Relaxed surfaces of Sn2TeSe (P21/c)

Miller indices refer to the conventional cell with roughly a = 6.3 Å, b = 11.9 Å, c = 6.3 Å, beta = 95.2°. A slab's termination, or an adsorbate's site, needn't be the most stable one. Unless it was free, the lattice is the bulk crystal's, which may come from another functional.

A (010) slab (4 Se, 8 Sn and 4 Te atoms), relaxed in r2SCAN+rVV10:
16
Lattice="6.3683 0 0 0.6129 6.3399 0 0 0 23.4804" pbc="T T F"
Sn 2.206 0.393 7.197
Te 5.582 0.772 7.422
Sn 5.582 3.77 7.362
Se 2.825 3.988 7.594
Se 5.994 3.987 10.034
Te 2.394 0.792 10.054
Sn 5.363 0.431 10.305
Sn 2.382 3.765 10.294
Sn 4.6 2.575 13.187
Sn 1.618 5.909 13.176
Se 0.987 2.353 13.447
Te 4.587 5.548 13.426
Se 4.156 2.352 15.887
Sn 1.399 2.57 16.118
Te 1.399 5.568 16.058
Sn 4.775 5.947 16.283

A (120) slab (12 Se, 24 Sn and 12 Te atoms), relaxed in r2SCAN+rVV10:
48
Lattice="6.3683 0 0 1.2258 17.3916 0 0 0 30.2729" pbc="T T F"
Te 6.518 14.829 7.065
Sn 3.123 14.502 7.253
Te 3.358 16.792 9.001
Sn 6.14 12.603 9.132
Se 3.339 12.712 9.34
Sn 6.309 16.569 9.337
Sn 4.314 2.609 10.346
Se 0.689 2.837 10.429
Se 6.51 14.439 11.11
Sn 2.933 14.612 11.263
Te 6.097 10.206 11.459
Sn 2.735 9.928 11.571
Sn 0.909 0.56 11.966
Se 3.881 4.544 12.241
Sn 1.115 4.639 12.425
Te 3.88 0.567 12.481
Te 2.928 12.173 13.389
Sn 5.644 7.999 13.576
Se 2.872 8.154 13.741
Sn 5.924 12.04 13.711
Te 0.708 2.405 14.343
Sn 4.083 2.818 14.375
Sn 5.148 15.49 14.601
Se 1.528 15.654 14.768
Se 6.067 9.885 15.505
Sn 2.446 10.049 15.671
Sn 2.285 5.329 15.898
Te 5.661 5.742 15.93
Se 4.722 17.384 16.532
Sn 1.67 13.499 16.562
Sn 0.724 0.148 16.697
Te 4.666 13.366 16.884
Sn 5.254 3.508 17.848
Te 2.489 7.581 17.792
Se 2.488 3.603 18.032
Sn 5.46 7.587 18.307
Sn 4.859 15.61 18.702
Te 1.497 15.333 18.814
Sn 4.661 10.927 19.01
Se 1.084 11.1 19.163
Se 5.679 5.31 19.844
Sn 2.054 5.539 19.927
Sn 1.285 8.97 20.936
Se 4.255 12.826 20.933
Sn 1.455 12.936 21.141
Te 4.236 8.746 21.271
Sn 4.471 11.036 23.019
Te 1.076 10.71 23.208

A (10-1) slab (12 Se, 24 Sn and 12 Te atoms), relaxed in r2SCAN+rVV10:
48
Lattice="8.5626 0 0 0 11.9034 0 0 0 29.9227" pbc="T T F"
Sn 1.253 6.732 7.59
Sn 5.143 6.56 7.759
Te 1.113 4.104 8.836
Se 5.302 4.253 9.139
Te 7.496 7.784 9.063
Se 3.159 7.658 9.363
Sn 3.024 10.418 9.558
Sn 7.658 10.895 9.686
Sn 7.492 4.725 10.744
Sn 3.203 4.519 10.938
Te 7.538 1.791 11.299
Se 3.189 1.815 11.42
Te 5.321 10.315 11.397
Se 1.07 10.207 11.473
Sn 0.918 7.434 11.884
Sn 5.452 7.355 11.945
Sn 5.272 1.42 13.189
Sn 1.179 1.527 13.287
Te 5.409 4.331 13.692
Se 1.062 4.239 13.796
Te 3.174 7.729 13.804
Se 7.48 7.803 13.763
Sn 7.379 10.502 14.265
Sn 3.281 10.641 14.358
Sn 3.143 4.69 15.565
Sn 7.608 4.55 15.658
Te 3.251 1.777 16.118
Se 5.362 10.191 16.127
Se 7.506 1.851 16.16
Te 1.015 10.283 16.231
Sn 5.245 7.479 16.636
Sn 1.152 7.371 16.734
Sn 0.972 1.403 17.977
Sn 5.506 1.482 18.039
Se 5.354 4.255 18.449
Te 1.103 4.364 18.526
Se 3.235 7.766 18.503
Te 7.449 7.743 18.623
Sn 3.221 10.471 18.984
Sn 7.494 10.677 19.179
Sn 7.328 4.943 20.236
Sn 3.4 4.466 20.364
Se 3.265 1.706 20.56
Se 1.122 10.205 20.783
Te 7.491 1.832 20.859
Te 5.311 10.056 21.087
Sn 1.281 0.608 22.164
Sn 5.171 0.781 22.333

A (12-1) slab (12 Se, 24 Sn and 12 Te atoms), relaxed in r2SCAN+rVV10:
48
Lattice="8.5626 0 0 -0.0016 15.1863 0 0 0 23.8577" pbc="T T F"
Te 1.123 9.235 6.91
Te 7.51 5.858 7.22
Se 5.307 9.199 7.209
Se 3.18 5.881 7.484
Sn 5.153 11.92 7.568
Sn 1.244 12.18 7.563
Sn 3.372 1.782 8.471
Sn 5.279 4.558 8.602
Sn 7.325 1.854 8.714
Sn 1.136 4.549 8.749
Sn 7.497 8.393 8.69
Sn 3.212 8.322 8.761
Te 1.073 0.012 9.037
Se 5.345 0.055 9.116
Te 7.491 11.82 9.369
Se 3.179 11.725 9.483
Se 1.023 6.267 10.868
Te 5.412 6.342 10.878
Te 3.234 2.866 11.214
Sn 3.154 13.892 11.203
Se 7.487 2.756 11.347
Sn 5.467 9.607 11.277
Sn 0.93 9.813 11.261
Sn 7.526 13.948 11.432
Sn 1.035 1.238 12.426
Se 1.074 12.43 12.511
Sn 7.631 5.373 12.597
Sn 3.094 5.58 12.581
Te 5.327 12.32 12.643
Sn 5.407 1.294 12.654
Te 3.149 8.844 12.98
Se 7.538 8.92 12.99
Se 5.382 3.461 14.374
Te 1.07 3.367 14.489
Se 3.216 15.131 14.741
Te 7.488 15.174 14.82
Sn 5.349 6.864 15.097
Sn 7.425 10.637 15.109
Sn 1.236 13.332 15.144
Sn 1.064 6.793 15.168
Sn 3.281 10.628 15.256
Sn 5.189 13.405 15.387
Sn 7.317 3.007 16.295
Sn 3.408 3.266 16.289
Se 5.381 9.306 16.373
Se 3.253 5.988 16.649
Te 1.051 9.328 16.638
Te 7.438 5.951 16.947
